Relaxed point defects in MgB9N (R-3m)

Each is one defect in a periodic cell, named by the atoms that it adds and removes. Nearby atoms may have rearranged, and its site needn't be the most stable one. Unless it was free, the lattice is the bulk crystal's, which may come from another functional.

One interstitial H atom (B72HMg8N8, charge +1), loosely relaxed in r2SCAN:
89
Lattice="-5.4778 -3.1626 6.6623 0 6.3252 6.6623 -5.4778 3.1626 -6.6623" pbc="T T T"
B -6.362 2.651 -5.319
B -4.592 2.651 -5.322
B -5.478 4.185 -5.322
B -7.344 2.084 -4.066
B -3.612 2.085 -4.064
B -5.477 5.316 -4.065
Mg -5.476 3.163 -2.811
B -5.476 1.603 -0.308
N -5.478 3.161 -0.323
B -6.827 3.942 -0.308
B -4.128 3.941 -0.305
B -9.5 0.839 0.311
B -6.943 0.818 0.326
B -4.011 0.819 0.322
B -1.455 0.837 0.313
B -8.241 3.064 0.326
B -2.717 3.064 0.326
B -6.773 5.602 0.322
B -4.181 5.601 0.326
B -5.479 7.807 0.313
N -8.216 1.58 0.655
N -2.74 1.581 0.653
H -5.476 3.162 0.733
N -5.477 6.322 0.653
B -6.365 -0.532 1.35
B -4.589 -0.534 1.347
B -9.121 4.24 1.349
B -1.832 4.24 1.347
B -8.234 5.78 1.346
B -2.721 5.781 1.347
B -5.477 0.98 1.36
B -7.368 4.254 1.361
B -3.586 4.254 1.363
B -7.349 -1.082 2.603
B -3.606 -1.082 2.604
B -5.477 2.143 2.595
B -10.088 3.662 2.603
B -6.359 3.671 2.596
B -4.596 3.67 2.594
B -0.867 3.661 2.605
B -8.217 6.904 2.603
B -2.74 6.905 2.604
Mg -8.234 1.569 2.737
Mg -2.722 1.569 2.737
Mg -5.479 6.343 2.737
Mg -5.477 -0.035 3.914
Mg -8.247 4.761 3.914
Mg -2.709 4.76 3.913
B -8.221 -0.577 4.049
B -2.733 -0.577 4.049
B -10.086 2.654 4.048
B -6.35 2.658 4.034
B -4.604 2.658 4.033
B -0.867 2.654 4.049
B -5.477 4.17 4.034
B -7.343 7.408 4.048
B -3.612 7.408 4.05
B -2.737 0.55 5.303
B -8.217 0.55 5.303
B -9.107 2.093 5.302
B -7.336 2.088 5.291
B -3.619 2.087 5.293
B -1.848 2.092 5.299
B -5.478 5.306 5.294
B -6.368 6.839 5.302
B -4.589 6.838 5.299
N -5.477 -0.002 5.994
N -8.216 4.743 5.994
N -2.737 4.744 5.992
B -5.476 -1.484 6.332
B -6.753 0.742 6.331
B -4.201 0.739 6.333
B -8.21 3.266 6.331
B -2.74 3.266 6.33
B -9.499 5.486 6.332
B -6.937 5.478 6.334
B -4.018 5.479 6.33
B -1.455 5.483 6.334
B -6.756 2.424 6.964
B -4.199 2.421 6.966
B -5.48 4.639 6.967
N -5.477 3.161 7.294
Mg -5.476 3.162 9.381
B -5.476 0.999 10.716
B -7.349 4.243 10.714
B -3.605 4.242 10.716
B -5.477 2.137 11.965
B -6.364 3.672 11.965
B -4.593 3.672 11.963

One interstitial H atom (B72HMg8N8, charge -1), relaxed in r2SCAN:
89
Lattice="-5.4778 -3.1626 6.6623 0 6.3252 6.6623 -5.4778 3.1626 -6.6623" pbc="T T T"
B -6.374 2.645 -5.321
B -4.61 2.647 -5.331
B -5.49 4.173 -5.331
B -7.357 2.079 -4.064
B -3.642 2.149 -4.049
B -5.435 5.26 -4.05
Mg -5.376 3.224 -2.742
N -5.492 3.155 -0.66
B -5.493 1.67 -0.331
B -6.778 3.896 -0.331
B -4.209 3.896 -0.32
B -9.517 0.831 0.298
B -6.948 0.826 0.31
B -4.039 0.833 0.313
B -1.465 0.831 0.309
B -8.237 3.057 0.309
B -2.754 3.056 0.311
B -6.777 5.574 0.313
B -4.207 5.576 0.312
B -5.489 7.803 0.308
N -8.233 1.572 0.637
N -2.754 1.57 0.65
N -5.495 6.318 0.65
B -6.383 -0.523 1.344
B -4.611 -0.521 1.343
B -5.498 1.012 1.343
B -9.123 4.222 1.344
B -7.352 4.222 1.343
B -3.634 4.227 1.35
B -1.866 4.206 1.338
B -8.235 5.757 1.342
B -2.767 5.769 1.339
B -7.368 -1.104 2.6
B -3.625 -1.086 2.602
B -5.5 2.147 2.596
B -0.882 3.622 2.59
B -10.119 3.661 2.6
B -6.371 3.653 2.598
B -4.63 3.653 2.592
B -8.232 6.893 2.6
B -2.785 6.915 2.587
Mg -8.354 1.504 2.719
Mg -2.689 1.592 2.738
Mg -5.456 6.362 2.737
H -1.378 5.516 3.316
Mg -5.554 -0.014 3.904
Mg -8.28 4.688 3.903
Mg -2.799 4.726 3.919
B -2.748 -0.582 4.044
B -8.29 -0.536 4.029
B -10.085 2.575 4.027
B -6.372 2.647 4.042
B -4.625 2.648 4.04
B -0.881 2.67 4.041
B -5.495 4.157 4.042
B -7.356 7.399 4.042
B -3.608 7.39 4.041
B -8.235 0.553 5.31
B -2.751 0.552 5.298
B -9.116 2.079 5.309
B -7.351 2.08 5.301
B -3.635 2.086 5.298
B -1.863 2.084 5.297
B -5.49 5.295 5.298
B -6.376 6.828 5.298
B -4.606 6.832 5.297
N -5.493 -0.008 5.99
N -8.231 4.733 5.99
N -2.754 4.736 6.005
B -5.495 -1.493 6.33
B -6.783 0.73 6.332
B -4.211 0.735 6.328
B -8.236 3.248 6.333
B -2.749 3.252 6.332
B -9.518 5.476 6.329
B -6.948 5.474 6.328
B -4.037 5.482 6.333
B -1.465 5.478 6.323
B -6.783 2.408 6.981
B -4.21 2.412 6.97
B -5.495 4.636 6.97
N -5.496 3.153 7.3
Mg -5.455 3.19 9.386
B -5.463 0.975 10.715
B -3.618 4.236 10.713
B -7.366 4.27 10.714
B -5.481 2.119 11.965
B -6.383 3.681 11.964
B -4.614 3.661 11.954
